Relaxed surfaces of Tl2In2SiS6 (I4/mcm)

Miller indices refer to the conventional cell with roughly a = 7.8 Å, c = 18.8 Å. A slab's termination, or an adsorbate's site, needn't be the most stable one. Unless it was free, the lattice is the bulk crystal's, which may come from another functional.

A (100) slab (12 In, 36 S, 6 Si and 12 Tl atoms), relaxed in r2SCAN+rVV10:
66
Lattice="7.78 0 0 0 18.8017 0 0 0 24.8655" pbc="T T F"
S 2.613 0 7.258
S 5.167 9.401 7.258
S 5.182 3.509 7.435
S 2.598 5.892 7.435
S 2.598 12.91 7.435
S 5.182 15.293 7.435
In 3.995 1.606 8.479
In 3.785 7.795 8.479
In 3.785 11.007 8.479
In 3.995 17.196 8.479
Tl 0.106 2.014 8.619
Si 3.89 4.7 8.647
Tl 7.674 7.387 8.619
Tl 7.674 11.415 8.619
Si 3.89 14.101 8.647
Tl 0.106 16.788 8.619
S 5.429 0 9.754
S 2.765 3.304 9.849
S 5.015 6.097 9.849
S 2.351 9.401 9.754
S 5.015 12.704 9.849
S 2.765 15.498 9.849
S 1.317 0 11.06
S 6.464 9.401 11.06
S 6.578 3.388 11.219
S 1.202 6.013 11.219
S 1.202 12.789 11.219
S 6.578 15.413 11.219
In 0 1.588 12.433
Tl 3.89 1.842 12.433
Si 0 4.7 12.433
Tl 3.89 7.559 12.433
In 0 7.813 12.433
In 0 10.989 12.433
Tl 3.89 11.243 12.433
Si 0 14.101 12.433
Tl 3.89 16.96 12.433
In 0 17.213 12.433
S 1.202 3.388 13.647
S 6.578 6.013 13.647
S 6.578 12.789 13.647
S 1.202 15.413 13.647
S 6.464 0 13.805
S 1.317 9.401 13.805
S 5.015 3.304 15.017
S 2.765 6.097 15.017
S 2.765 12.704 15.017
S 5.015 15.498 15.017
S 2.351 0 15.111
S 5.429 9.401 15.111
Tl 7.674 2.014 16.246
Si 3.89 4.7 16.219
Tl 0.106 7.387 16.246
Tl 0.106 11.415 16.246
Si 3.89 14.101 16.219
Tl 7.674 16.788 16.246
In 3.785 1.606 16.387
In 3.995 7.795 16.387
In 3.995 11.007 16.387
In 3.785 17.196 16.387
S 2.598 3.509 17.431
S 5.182 5.892 17.431
S 5.182 12.91 17.431
S 2.598 15.293 17.431
S 5.167 0 17.607
S 2.613 9.401 17.607

A (110) slab (8 In, 24 S, 4 Si and 8 Tl atoms), relaxed in r2SCAN+rVV10:
44
Lattice="10.8922 0 0 -5.3351 9.4961 0 0 0 25.4026" pbc="T T F"
Tl 1.365 5.766 7.529
Tl -3.922 8.478 7.529
S 4.168 7.122 8.125
S 4.363 0.579 8.204
S -1.584 4.169 8.204
S 0.537 0.712 9.847
S 2.241 4.036 9.847
Si 5.481 0.02 9.937
In 2.858 1.644 9.856
In -0.08 3.104 9.856
Si 8.19 4.729 9.937
S 7.445 0.888 9.958
S 6.226 3.86 9.958
In 5.421 6.151 10.019
S -3.043 6.864 9.981
S 0.487 7.38 9.981
In 2.914 8.093 10.019
S 4.31 0.686 11.624
S -1.532 4.062 11.624
S 4.168 7.122 11.921
Tl 1.09 5.75 12.642
Tl -3.647 8.494 12.642
Tl 9.204 1.002 12.761
Tl 4.467 3.746 12.761
S 1.389 2.374 13.482
S 7.089 5.434 13.779
S 1.247 8.81 13.779
In 2.643 1.403 15.384
S 5.07 2.116 15.421
S 8.6 2.632 15.421
In 0.136 3.345 15.384
S -0.669 5.636 15.445
S -1.888 8.608 15.445
Si -2.633 4.768 15.466
In 5.637 6.392 15.547
In 2.699 7.852 15.547
Si 0.076 9.477 15.466
S 3.316 5.46 15.556
S 5.02 8.784 15.556
S 7.142 5.327 17.198
S 1.194 8.917 17.198
S 1.389 2.374 17.278
Tl 9.479 1.018 17.873
Tl 4.192 3.73 17.873
